Relaxed surfaces of AsIZn2 (Pna21)

Miller indices refer to the conventional cell with roughly a = 7.3 Å, b = 8.4 Å, c = 7.0 Å. A slab's termination, or an adsorbate's site, needn't be the most stable one. Unless it was free, the lattice is the bulk crystal's, which may come from another functional.

A (010) slab (12 As, 12 I and 24 Zn atoms), relaxed in r2SCAN+rVV10 with the first 18 atoms held:
48
Lattice="6.9536 0 0 0 7.3246 0 0 0 38.1074" pbc="T T F"
Zn 2.857 0.726 14.107
Zn 2.857 4.389 15.57
I 0.006 4.312 15.891
As 3.471 6.645 15.902
Zn 5.793 6.959 16.215
Zn 2.316 0.366 17.678
As 6.948 0.68 17.99
I 3.483 3.013 18.002
Zn 6.334 2.936 18.322
Zn 6.334 6.598 19.785
As 6.948 4.342 20.117
I 3.483 6.675 20.106
Zn 2.316 4.028 20.43
Zn 5.793 3.297 21.893
I 0.006 0.649 22.217
As 3.471 2.983 22.205
Zn 2.857 0.726 22.537
Zn 2.857 4.389 24
As 3.252 6.82 6.843
I 6.848 4.3 7.46
Zn 2.451 4.896 7.895
Zn 5.141 7.118 8.163
Zn 1.869 0.385 8.514
I 3.373 3.045 9.524
As 6.755 0.727 9.577
Zn 6.363 3.06 9.835
Zn 6.295 6.624 11.43
As 6.932 4.373 11.713
I 3.444 6.708 11.657
Zn 2.31 4.142 12.054
Zn 5.772 3.319 13.474
I 6.949 0.678 13.798
As 3.454 2.987 13.768
I 6.949 4.34 24.309
As 3.454 6.649 24.34
Zn 5.772 6.981 24.633
Zn 2.31 0.48 26.053
As 6.932 0.71 26.395
I 3.444 3.045 26.451
Zn 6.295 2.961 26.677
Zn 6.363 6.722 28.272
As 6.755 4.389 28.531
I 3.373 6.707 28.584
Zn 1.869 4.047 29.594
Zn 5.141 3.456 29.944
Zn 2.451 1.233 30.212
I 6.848 0.638 30.647
As 3.252 3.158 31.265
